Relaxed surfaces of Cu6Sn5 (C2/c)

Miller indices refer to the conventional cell with roughly a = 11.0 Å, b = 7.3 Å, c = 9.8 Å, beta = 98.8°. A slab's termination, or an adsorbate's site, needn't be the most stable one. Unless it was free, the lattice is the bulk crystal's, which may come from another functional.

A (112) slab with H added as an adsorbate (Cu36HSn30), relaxed in RPBE with the first 38 atoms held:
67
Lattice="6.7519 0 0 0.2491 16.6036 0 0 0 24.6344" pbc="T T F"
Sn 4.59 7.434 6.127
Sn 3.194 14.091 6.059
Sn 0.442 10.925 6.168
Sn 1.772 4.166 6.32
Cu 2.511 9.176 6.278
Sn 5.696 0.749 6.389
Cu 0.199 8.409 7.206
Cu 4.799 9.96 7.196
Cu 2.227 6.765 7.289
Cu 1.328 1.627 7.363
Cu 6.165 3.306 7.438
Cu 4.14 5.042 7.41
Cu 2.811 11.624 7.412
Cu 0.886 13.299 7.475
Cu 5.498 14.859 7.522
Cu 3.562 16.48 7.515
Sn 3.713 2.452 8.245
Sn 6.6 5.914 8.248
Sn 5.295 12.311 8.435
Sn 1.076 15.818 8.474
Cu 3.199 14.088 8.762
Sn 2.466 9.201 8.861
Sn 5.783 9.03 9.595
Sn 0.539 2.437 9.849
Cu 5.152 4.204 9.84
Sn 3.021 5.976 9.802
Sn 1.691 12.261 10.006
Sn 4.696 15.91 10.07
Cu 2.886 3.411 10.846
Cu 0.692 5.002 10.892
Cu 6.061 11.453 11.04
Cu 4.14 13.228 11.031
Cu 0.067 0.041 11.103
Cu 4.898 1.816 11.094
Cu 5.479 6.634 11.067
Cu 2.228 14.936 11.067
Cu 3.515 8.267 11.242
Cu 1.321 9.858 11.289
Sn 2.508 1.001 12.118
Sn 6.508 13.971 12.058
Sn 1.21 7.296 12.33
Cu 5.801 9.032 12.293
Sn 3.673 10.829 12.283
Sn 5.16 4.202 12.527
Sn 1.769 4.039 13.236
Cu 1.244 15.791 13.38
Sn 5.652 0.963 13.696
Sn 3.37 14.047 13.652
Sn 4.341 7.335 13.927
Sn 0.473 10.804 13.871
Cu 0.887 13.379 14.605
Cu 5.701 15.005 14.604
Cu 3.553 16.573 14.64
Cu 1.357 1.636 14.717
Cu 6.796 8.211 14.724
Cu 4.775 9.946 14.694
Cu 2.862 11.629 14.76
Cu 3.98 4.846 14.902
Cu 1.943 6.499 14.888
Cu 6.116 3.31 14.987
Sn 5.256 12.499 15.725
Cu 1.665 4.079 15.831
Sn 2.407 9.1 15.8
Sn 3.721 2.336 15.946
Sn 6.345 5.802 16.036
Sn 1.27 15.745 16.075
H 5.919 6.293 17.665

A (010) slab with H added as an adsorbate (Cu36HSn30), relaxed in RPBE with the first 36 atoms held:
67
Lattice="10.0621 0 0 1.7077 11.1164 0 0 0 24.7537" pbc="T T F"
Sn 7.547 0 5.97
Sn 10.363 4.43 6.318
Sn 6.438 6.687 6.318
Cu 2.516 0 6.411
Sn 3.937 2.29 6.397
Sn 2.801 8.826 6.397
Cu 7.76 4.446 7.235
Cu 9.04 6.671 7.235
Cu 0.022 0.017 7.433
Cu 6.436 2.119 7.416
Cu 10.365 8.997 7.416
Cu 6.717 11.099 7.433
Cu 1.445 2.175 7.461
Cu 5.294 8.941 7.461
Cu 2.721 4.415 7.621
Cu 4.018 6.702 7.621
Sn 8.981 2.346 8.371
Sn 5.358 4.411 8.449
Sn 1.38 6.705 8.449
Sn 7.82 8.77 8.371
Cu 7.547 0 8.653
Sn 2.516 0 8.989
Sn 8.4 5.558 9.636
Sn 5.493 1.219 9.95
Sn 1.915 3.205 9.997
Cu 3.369 5.558 9.966
Sn 4.824 7.911 9.997
Sn 11.308 9.898 9.95
Cu 8.207 1.173 10.84
Cu 8.594 9.943 10.84
Cu 9.477 3.418 11.074
Cu 0.854 5.558 11.127
Cu 5.885 5.558 11.127
Cu 7.324 7.698 11.074
Cu 4.446 3.418 11.18
Cu 2.293 7.698 11.18
Cu 3.165 1.167 11.392
Cu 3.573 9.944 11.431
Sn 0.464 1.198 12.298
Sn 6.935 3.18 12.263
Cu 8.38 5.543 12.29
Sn 9.857 7.903 12.251
Sn 6.291 9.924 12.298
Sn 3.377 5.571 12.615
Sn 9.283 11.098 13.204
Cu 2.575 0.044 13.621
Sn 3.934 2.424 13.802
Sn 10.373 4.396 13.803
Sn 6.388 6.711 13.782
Sn 2.747 8.817 13.885
Cu 7.732 4.415 14.641
Cu 9.026 6.691 14.608
Cu 9.943 0.014 14.839
Cu 1.417 2.101 14.813
Cu 5.318 8.999 14.825
Cu 10.271 8.961 14.816
Cu 4.959 0.039 14.893
Cu 6.434 2.216 14.854
Cu 2.698 4.469 15.017
Cu 3.978 6.715 15.006
Cu 7.467 0.019 15.802
Sn 9.005 2.342 15.887
Sn 5.301 4.511 15.926
Sn 1.372 6.698 15.921
Sn 7.795 8.765 15.871
H 6 0.938 15.967
Sn 3.982 10.943 16.291

A (010) slab with H added as an adsorbate (Cu36HSn30), relaxed in RPBE with the first 36 atoms held:
67
Lattice="10.0621 0 0 1.7077 11.1164 0 0 0 24.7537" pbc="T T F"
Sn 7.547 0 5.97
Sn 10.363 4.43 6.318
Sn 6.438 6.687 6.318
Cu 2.516 0 6.411
Sn 3.937 2.29 6.397
Sn 2.801 8.826 6.397
Cu 7.76 4.446 7.235
Cu 9.04 6.671 7.235
Cu 0.022 0.017 7.433
Cu 6.436 2.119 7.416
Cu 10.365 8.997 7.416
Cu 6.717 11.099 7.433
Cu 1.445 2.175 7.461
Cu 5.294 8.941 7.461
Cu 2.721 4.415 7.621
Cu 4.018 6.702 7.621
Sn 8.981 2.346 8.371
Sn 5.358 4.411 8.449
Sn 1.38 6.705 8.449
Sn 7.82 8.77 8.371
Cu 7.547 0 8.653
Sn 2.516 0 8.989
Sn 8.4 5.558 9.636
Sn 5.493 1.219 9.95
Sn 1.915 3.205 9.997
Cu 3.369 5.558 9.966
Sn 4.824 7.911 9.997
Sn 11.308 9.898 9.95
Cu 8.207 1.173 10.84
Cu 8.594 9.943 10.84
Cu 9.477 3.418 11.074
Cu 0.854 5.558 11.127
Cu 5.885 5.558 11.127
Cu 7.324 7.698 11.074
Cu 4.446 3.418 11.18
Cu 2.293 7.698 11.18
Cu 3.167 1.149 11.389
Cu 3.56 9.952 11.437
Sn 6.954 3.206 12.241
Sn 9.855 7.909 12.243
Sn 0.488 1.257 12.34
Cu 8.388 5.573 12.283
Sn 6.268 9.901 12.287
Sn 3.312 5.491 12.642
Sn 7.563 0.01 13.258
Cu 2.546 0.052 13.645
Sn 10.393 4.398 13.739
Sn 4.01 2.374 13.766
Sn 6.405 6.686 13.806
Sn 2.784 8.766 13.857
Cu 7.781 4.411 14.613
Cu 9.045 6.706 14.618
Cu 5.01 0.022 14.814
Cu 6.467 2.175 14.782
Cu 5.338 8.963 14.802
Cu 10.318 8.957 14.783
Cu 11.717 11.114 14.813
Cu 1.458 2.086 15.008
Cu 3.995 6.636 15.003
Cu 2.716 4.388 15.153
Cu 7.483 0.01 15.833
Sn 8.932 2.287 15.867
Sn 5.382 4.438 15.932
Sn 1.397 6.705 15.902
Sn 7.819 8.824 15.854
H 2.179 3.117 16.081
Sn 4.011 10.82 16.312

A (010) slab with H added as an adsorbate (Cu36HSn30), relaxed in RPBE with the first 36 atoms held:
67
Lattice="10.0621 0 0 1.7077 11.1164 0 0 0 24.7537" pbc="T T F"
Sn 7.547 0 5.97
Sn 10.363 4.43 6.318
Sn 6.438 6.687 6.318
Cu 2.516 0 6.411
Sn 3.937 2.29 6.397
Sn 2.801 8.826 6.397
Cu 7.76 4.446 7.235
Cu 9.04 6.671 7.235
Cu 0.022 0.017 7.433
Cu 6.436 2.119 7.416
Cu 10.365 8.997 7.416
Cu 6.717 11.099 7.433
Cu 1.445 2.175 7.461
Cu 5.294 8.941 7.461
Cu 2.721 4.415 7.621
Cu 4.018 6.702 7.621
Sn 8.981 2.346 8.371
Sn 5.358 4.411 8.449
Sn 1.38 6.705 8.449
Sn 7.82 8.77 8.371
Cu 7.547 0 8.653
Sn 2.516 0 8.989
Sn 8.4 5.558 9.636
Sn 5.493 1.219 9.95
Sn 1.915 3.205 9.997
Cu 3.369 5.558 9.966
Sn 4.824 7.911 9.997
Sn 11.308 9.898 9.95
Cu 8.207 1.173 10.84
Cu 8.594 9.943 10.84
Cu 9.477 3.418 11.074
Cu 0.854 5.558 11.127
Cu 5.885 5.558 11.127
Cu 7.324 7.698 11.074
Cu 4.446 3.418 11.18
Cu 2.293 7.698 11.18
Cu 3.182 1.153 11.421
Cu 3.574 9.96 11.413
Sn 6.948 3.216 12.234
Sn 9.86 7.912 12.238
Sn 0.472 1.208 12.282
Cu 8.38 5.57 12.293
Sn 6.262 9.864 12.364
Sn 3.379 5.56 12.602
Sn 9.249 11.115 13.25
Cu 4.216 11.112 13.652
Sn 3.987 2.366 13.817
Sn 10.403 4.423 13.784
Sn 6.396 6.736 13.829
Sn 2.775 8.735 13.797
Cu 7.768 4.42 14.623
Cu 9.05 6.707 14.607
Cu 5.126 0.036 14.795
Cu 1.422 2.111 14.787
Cu 6.502 2.193 14.78
Cu 10.348 8.943 14.769
Cu 1.738 11.08 14.796
Cu 2.731 4.425 14.998
Cu 3.996 6.646 15.003
Cu 5.276 9.001 14.99
Sn 9.002 2.282 15.816
Cu 9.319 11.114 15.828
Sn 5.334 4.427 15.92
Sn 1.399 6.676 15.917
Sn 7.877 8.837 15.852
Sn 2.837 0.203 16.399
H 4.447 9.308 16.389
